Relaxed point defects in NdNbO4 (C2/c)

Each is one defect in a periodic cell, named by the atoms that it adds and removes. Nearby atoms may have rearranged, and its site needn't be the most stable one. Unless it was free, the lattice is the bulk crystal's, which may come from another functional.

One O vacancy (Nb10Nd10O39), loosely relaxed in r2SCAN:
59
Lattice="-3.2207 -5.6817 7.7752 -3.2207 5.6817 7.7752 -7.518 -5.6817 -3.8277" pbc="T T T"
O -8.399 -5.32 -0.717
O -4.245 -2.378 -0.592
O -6.759 -3.331 0.674
O -2.539 -0.37 0.735
O -6.23 -6.047 0.807
Nb -8.201 -4.495 1.024
Nd -4.532 -4.225 1.008
O -9.598 -3.288 1.36
O -4.799 -2.371 2.594
O -8.452 -8.042 2.656
O -4.267 0.359 2.686
O -7.995 -5.322 2.783
Nd -2.577 -1.462 2.912
Nb -6.227 -1.213 2.949
Nb -9.889 -6.854 2.966
Nd -9.867 -1.468 2.963
O -4.564 -5.326 3.158
O -7.658 -2.366 3.316
O -10.127 -3.371 4.546
O -2.859 -3.318 4.502
O -5.968 -0.359 4.663
Nb -4.287 -4.468 4.868
Nd -7.92 -4.213 4.907
Nb -7.945 1.217 4.905
Nd -4.281 1.46 4.853
O -2.582 -0.313 5.037
O -6.248 -6.04 5.126
O -9.916 -0.381 5.13
O -5.716 -3.307 5.239
O -9.381 -9.002 5.268
O -8.228 -2.366 6.504
O -4.567 3.288 6.494
O -11.254 -5.32 6.594
O -4.002 -5.317 6.573
O -7.699 0.358 6.621
Nb -6.016 -6.932 6.823
Nd -6.002 -1.461 6.827
Nd -9.69 -7.17 6.851
Nb -9.668 -1.213 6.853
O -8.028 -5.329 7.045
O -4.25 0.339 7.01
O -11.101 -2.375 7.181
O -3.791 -2.329 7.22
O -6.306 -3.324 8.406
Nd -4.076 -4.217 8.732
Nb -4.076 1.213 8.729
Nb -7.752 -4.465 8.753
Nd -11.387 -4.205 8.799
O -9.719 -6.049 9.01
O -6.032 -0.356 8.98
O -9.178 -3.307 9.122
O -5.537 2.354 9.11
O -4.381 -2.379 10.344
Nd -9.49 -1.468 10.741
Nb -5.817 -1.233 10.689
O -11.42 -5.313 10.964
O -7.258 -2.372 11.04
O -9.727 -3.309 12.347
O -5.524 -0.362 12.381

One O vacancy (Nb10Nd10O39, charge -2), loosely relaxed in r2SCAN:
59
Lattice="-3.2207 -5.6817 7.7752 -3.2207 5.6817 7.7752 -7.518 -5.6817 -3.8277" pbc="T T T"
O -8.304 -5.371 -0.751
O -4.247 -2.366 -0.588
O -6.786 -3.338 0.622
O -6.236 -6.061 0.834
O -2.533 -0.393 0.76
Nb -8.222 -4.543 1.041
Nd -4.545 -4.215 1.013
O -9.593 -3.264 1.359
O -8.504 -7.995 2.536
O -4.801 -2.351 2.58
O -4.259 0.361 2.689
O -7.917 -5.269 2.822
Nd -2.558 -1.485 2.928
Nb -6.231 -1.19 2.931
Nd -9.855 -1.481 2.956
Nb -9.957 -6.75 3.065
O -4.568 -5.319 3.15
O -7.65 -2.354 3.326
O -10.092 -3.406 4.505
O -2.893 -3.318 4.499
O -5.985 -0.35 4.66
Nd -4.262 1.478 4.833
Nb -4.293 -4.503 4.88
Nd -7.908 -4.216 4.927
Nb -7.938 1.169 4.899
O -2.506 -0.238 5.006
O -6.19 -6.029 5.146
O -9.857 -0.392 5.097
O -5.703 -3.307 5.25
O -9.359 -9.023 5.262
O -8.222 -2.36 6.518
O -4.562 3.281 6.51
O -4.009 -5.327 6.614
O -7.711 0.351 6.647
O -11.326 -5.332 6.656
Nd -9.719 -7.157 6.804
Nb -6.008 -6.935 6.841
Nd -5.98 -1.467 6.822
Nb -9.671 -1.187 6.863
O -4.295 0.353 6.92
O -8.011 -5.337 7.043
O -11.085 -2.395 7.15
O -3.787 -2.339 7.296
O -6.304 -3.351 8.395
Nd -4.055 -4.225 8.746
Nb -4.035 1.161 8.709
Nb -7.766 -4.468 8.753
Nd -11.417 -4.171 8.808
O -9.701 -6.036 8.985
O -6.056 -0.377 8.954
O -9.184 -3.305 9.137
O -5.57 2.287 9.158
O -4.411 -2.383 10.316
Nb -5.816 -1.197 10.684
Nd -9.575 -1.486 10.766
O -11.4 -5.325 10.927
O -7.263 -2.339 11.043
O -9.73 -3.31 12.358
O -5.587 -0.338 12.415

One O vacancy (Nb10Nd10O39, charge -1, atomic moments summing to 0.8 μB), loosely relaxed in r2SCAN:
59
Lattice="-3.2207 -5.6817 7.7752 -3.2207 5.6817 7.7752 -7.518 -5.6817 -3.8277" pbc="T T T"
O -8.335 -5.346 -0.744
O -4.251 -2.373 -0.588
O -6.775 -3.337 0.645
O -2.529 -0.386 0.745
O -6.232 -6.059 0.819
Nb -8.217 -4.521 1.031
Nd -4.541 -4.224 1.013
O -9.592 -3.265 1.355
O -8.482 -8.026 2.559
O -4.801 -2.362 2.59
O -4.261 0.356 2.686
O -7.939 -5.277 2.801
Nd -2.562 -1.469 2.925
Nb -6.229 -1.205 2.941
Nb -9.931 -6.787 3.034
Nd -9.86 -1.472 2.956
O -4.571 -5.329 3.157
O -7.653 -2.359 3.325
O -10.111 -3.386 4.518
O -2.884 -3.318 4.494
O -5.973 -0.355 4.66
Nd -4.262 1.463 4.843
Nb -4.293 -4.486 4.872
Nd -7.923 -4.221 4.921
Nb -7.943 1.196 4.904
O -2.51 -0.252 5.014
O -6.224 -6.037 5.142
O -9.878 -0.386 5.11
O -5.713 -3.312 5.244
O -9.368 -9.016 5.27
O -8.223 -2.363 6.514
O -4.564 3.284 6.498
O -11.281 -5.312 6.626
O -3.996 -5.32 6.588
O -7.703 0.351 6.633
Nd -9.71 -7.155 6.824
Nb -6.015 -6.94 6.834
Nd -5.975 -1.467 6.826
Nb -9.665 -1.199 6.855
O -4.29 0.352 6.958
O -8.019 -5.332 7.051
O -11.087 -2.383 7.155
O -3.795 -2.342 7.29
O -6.307 -3.337 8.407
Nd -4.066 -4.22 8.735
Nb -4.049 1.186 8.713
Nb -7.76 -4.465 8.757
Nd -11.406 -4.182 8.806
O -9.713 -6.045 9.002
O -6.047 -0.372 8.972
O -9.182 -3.308 9.129
O -5.554 2.315 9.133
O -4.402 -2.376 10.34
Nb -5.832 -1.222 10.688
Nd -9.562 -1.481 10.756
O -11.406 -5.321 10.951
O -7.275 -2.362 11.035
O -9.729 -3.314 12.358
O -5.553 -0.353 12.392

One O vacancy (Nb10Nd10O39, charge +1, atomic moments summing to 0.6 μB), loosely relaxed in r2SCAN:
59
Lattice="-3.2207 -5.6817 7.7752 -3.2207 5.6817 7.7752 -7.518 -5.6817 -3.8277" pbc="T T T"
O -8.479 -5.266 -0.711
O -4.215 -2.38 -0.631
O -6.769 -3.29 0.596
O -2.535 -0.393 0.742
O -6.214 -6.026 0.762
Nb -8.16 -4.488 1.018
Nd -4.525 -4.208 0.954
O -9.572 -3.304 1.346
O -4.798 -2.382 2.568
O -8.432 -8.078 2.656
O -7.898 -5.341 2.741
O -4.238 0.365 2.691
Nd -2.58 -1.474 2.918
Nb -6.223 -1.226 2.949
Nb -9.865 -6.912 2.981
Nd -9.868 -1.486 2.991
O -7.662 -2.377 3.301
O -2.865 -3.304 4.541
O -10.17 -3.343 4.607
O -5.939 -0.368 4.643
O -9.641 -6.042 4.699
Nb -4.294 -4.459 4.885
Nd -7.938 -4.227 4.888
Nb -7.954 1.268 4.9
Nd -4.275 1.459 4.855
O -6.229 -6.031 5.097
O -9.966 -0.404 5.148
O -2.6 -0.375 5.102
O -5.726 -3.306 5.22
O -9.429 -8.986 5.29
O -8.214 -2.39 6.508
O -4.551 3.302 6.461
O -11.461 -5.491 6.636
O -4.051 -5.322 6.598
O -7.696 0.36 6.574
Nb -5.983 -6.913 6.801
Nd -6.01 -1.465 6.8
Nb -9.659 -1.251 6.842
Nd -9.605 -7.107 6.865
O -4.34 0.374 7.03
O -7.986 -5.323 7.063
O -11.104 -2.388 7.217
O -3.795 -2.366 7.176
O -6.251 -3.313 8.45
Nd -4.079 -4.275 8.691
Nb -4.086 1.174 8.746
Nb -7.713 -4.447 8.775
Nd -11.381 -4.221 8.82
O -6.075 -0.36 8.948
O -9.718 -6.033 9.022
O -9.155 -3.301 9.125
O -5.507 2.334 9.112
Nd -9.439 -1.465 10.71
Nb -5.866 -1.065 10.719
O -7.715 0.357 10.917
O -11.445 -5.305 10.993
O -7.163 -2.369 11.027
O -9.715 -3.293 12.322
O -5.583 -0.322 12.461

One O vacancy (Nb10Nd10O39, charge +2), loosely relaxed in r2SCAN:
59
Lattice="-3.2207 -5.6817 7.7752 -3.2207 5.6817 7.7752 -7.518 -5.6817 -3.8277" pbc="T T T"
O -8.402 -5.268 -0.714
O -4.261 -2.402 -0.51
O -2.529 -0.307 0.651
O -6.801 -3.373 0.799
O -6.352 -6.037 0.888
Nb -8.225 -4.578 1.059
Nd -4.568 -4.246 1.065
O -9.593 -3.347 1.358
Nb -9.857 -7.158 2.503
O -8.334 -8.219 2.562
O -4.783 -2.398 2.703
Nd -2.584 -1.425 2.743
O -4.3 0.345 2.662
O -8.382 -5.575 2.884
Nd -9.83 -1.448 2.919
Nb -6.215 -1.205 2.999
O -4.589 -5.25 3.268
O -7.632 -2.384 3.353
O -10.076 -3.315 4.471
O -5.996 -0.331 4.714
O -2.787 -3.041 4.766
O -2.666 -0.37 4.843
Nb -4.247 -4.321 4.894
Nb -7.951 1.2 4.911
Nd -4.316 1.461 4.856
Nd -7.907 -4.148 4.964
O -6.392 -6.078 5.137
O -9.915 -0.366 5.123
O -9.352 -8.951 5.243
O -5.729 -3.28 5.331
O -10.988 -5.338 6.315
O -3.951 -5.278 6.489
O -8.236 -2.351 6.548
O -4.564 3.287 6.525
O -7.782 0.351 6.666
Nb -6.055 -6.965 6.796
Nd -6.022 -1.404 6.887
Nb -9.665 -1.174 6.86
Nd -9.684 -7.265 6.993
O -4.179 0.324 7.039
O -8.072 -5.322 7.063
O -11.101 -2.357 7.12
O -3.743 -2.285 7.247
O -6.271 -3.272 8.444
Nb -7.71 -4.442 8.738
Nd -11.273 -4.245 8.695
Nd -4.048 -4.198 8.718
Nb -4.072 1.337 8.653
O -9.747 -6.108 9.039
O -6.092 -0.341 9.029
O -9.141 -3.306 9.125
O -5.578 2.363 9.121
O -4.352 -2.382 10.333
Nb -5.817 -1.283 10.671
Nd -9.473 -1.491 10.784
O -11.39 -5.314 10.96
O -7.278 -2.37 11.096
O -5.415 -0.294 12.258
O -9.739 -3.296 12.41
